Relaxed crystal structures

Ag4MgAl3O8 (R-3m), relaxed in r2SCAN:
{"group": "R-3m", "cell": {"a": 5.859, "c": 18.095}, "sites": [["Ag", "3a", 0, 0, 0], ["Ag", "9e", 0.5, 0, 0], ["Mg", "3b", 0, 0, 0.5], ["Al", "9d", 0.5, 0, 0.5], ["O", "6c", 0, 0, 0.1129], ["O", "18h", 0.5093, 0.4907, 0.1132]]}

Ag4MgNi3O8 (R-3m), relaxed in r2SCAN:
{"group": "R-3m", "cell": {"a": 5.861, "c": 18.345}, "sites": [["Ag", "3a", 0, 0, 0], ["Ag", "9e", 0.5, 0, 0], ["Mg", "3b", 0, 0, 0.5], ["Ni", "9d", 0.5, 0, 0.5], ["O", "6c", 0, 0, 0.1108], ["O", "18h", 0.5103, 0.4897, 0.1142]]}

Ag8MgAl7O16 (R-3m), relaxed in r2SCAN:
{"group": "R-3m", "cell": {"a": 5.809, "c": 36.479}, "sites": [["Ag", "6c", 0, 0, 0.25], ["Ag", "18h", 0.4989, 0.5011, 0.2505], ["Mg", "3a", 0, 0, 0], ["Al", "9e", 0.5, 0, 0], ["Al", "3b", 0, 0, 0.5], ["Al", "9d", 0.5, 0, 0.5], ["O", "6c", 0, 0, 0.1925], ["O", "18h", 0.5001, 0.4999, 0.1927], ["O", "6c", 0, 0, 0.3064], ["O", "18h", 0.4911, 0.5089, 0.3067]]}

Ag2NiAlO4 (P2/m), relaxed in r2SCAN:
{"group": "P2/m", "cell": {"a": 4.97, "b": 2.922, "c": 6.378, "beta": 105.69}, "sites": [["Ag", "1f", 0, 0.5, 0.5], ["Ag", "1g", 0.5, 0, 0.5], ["Ni", "1a", 0, 0, 0], ["Al", "1e", 0.5, 0.5, 0], ["O", "2m", 0.3882, 0, 0.1558], ["O", "2n", 0.8783, 0.5, 0.1612]]}

Ag8BeAl7O16 (R-3m), relaxed in r2SCAN:
{"group": "R-3m", "cell": {"a": 5.737, "c": 36.422}, "sites": [["Ag", "6c", 0, 0, 0.2502], ["Ag", "18h", 0.5, 0.5, 0.251], ["Be", "3a", 0, 0, 0], ["Al", "9e", 0.5, 0, 0], ["Al", "3b", 0, 0, 0.5], ["Al", "9d", 0.5, 0, 0.5], ["O", "6c", 0, 0, 0.1927], ["O", "18h", 0.4999, 0.5001, 0.193], ["O", "6c", 0, 0, 0.3069], ["O", "18h", 0.5008, 0.4992, 0.3074]]}

Ag8ZnAl7O16 (R-3m), relaxed in r2SCAN:
{"group": "R-3m", "cell": {"a": 5.803, "c": 36.674}, "sites": [["Ag", "6c", 0, 0, 0.2499], ["Ag", "18h", 0.4984, 0.5016, 0.25], ["Zn", "3a", 0, 0, 0], ["Al", "9e", 0.5, 0, 0], ["Al", "3b", 0, 0, 0.5], ["Al", "9d", 0.5, 0, 0.5], ["O", "6c", 0, 0, 0.1925], ["O", "18h", 0.5002, 0.4998, 0.1926], ["O", "6c", 0, 0, 0.3067], ["O", "18h", 0.491, 0.509, 0.3065]]}

Ag4ZnGa3O8 (R-3m), relaxed in r2SCAN:
{"group": "R-3m", "cell": {"a": 6.009, "c": 18.42}, "sites": [["Ag", "3a", 0, 0, 0], ["Ag", "9e", 0.5, 0, 0], ["Zn", "3b", 0, 0, 0.5], ["Ga", "9d", 0.5, 0, 0.5], ["O", "6c", 0, 0, 0.1116], ["O", "18h", 0.5057, 0.4943, 0.1115]]}

Ag8ZnGa7O16 (R-3m), relaxed in r2SCAN:
{"group": "R-3m", "cell": {"a": 5.987, "c": 37.071}, "sites": [["Ag", "6c", 0, 0, 0.25], ["Ag", "18h", 0.498, 0.502, 0.2503], ["Zn", "3a", 0, 0, 0], ["Ga", "9e", 0.5, 0, 0], ["Ga", "3b", 0, 0, 0.5], ["Ga", "9d", 0.5, 0, 0.5], ["O", "6c", 0, 0, 0.1935], ["O", "18h", 0.5001, 0.4999, 0.1937], ["O", "6c", 0, 0, 0.3058], ["O", "18h", 0.4947, 0.5053, 0.3059]]}

Ag8MgAl7O16 (C2/m), relaxed in r2SCAN:
{"group": "C2/m", "cell": {"a": 10.062, "b": 11.614, "c": 6.307, "beta": 105.43}, "sites": [["Mg", "2a", 0, 0, 0], ["Al", "2b", 0, 0.5, 0], ["Al", "4g", 0, 0.2497, 0], ["Al", "8j", 0.2502, 0.125, -0.0008], ["Ag", "4h", 0, 0.127, 0.5], ["Ag", "4h", 0, 0.3753, 0.5], ["Ag", "4i", 0.2512, 0, 0.4982], ["Ag", "4f", 0.25, 0.25, 0.5], ["O", "4i", 0.2054, 0, 0.1598], ["O", "4i", 0.6926, 0, 0.16], ["O", "8j", 0.192, 0.2498, 0.1574], ["O", "8j", 0.9374, 0.1335, 0.1616], ["O", "8j", 0.4437, 0.1243, 0.155]]}
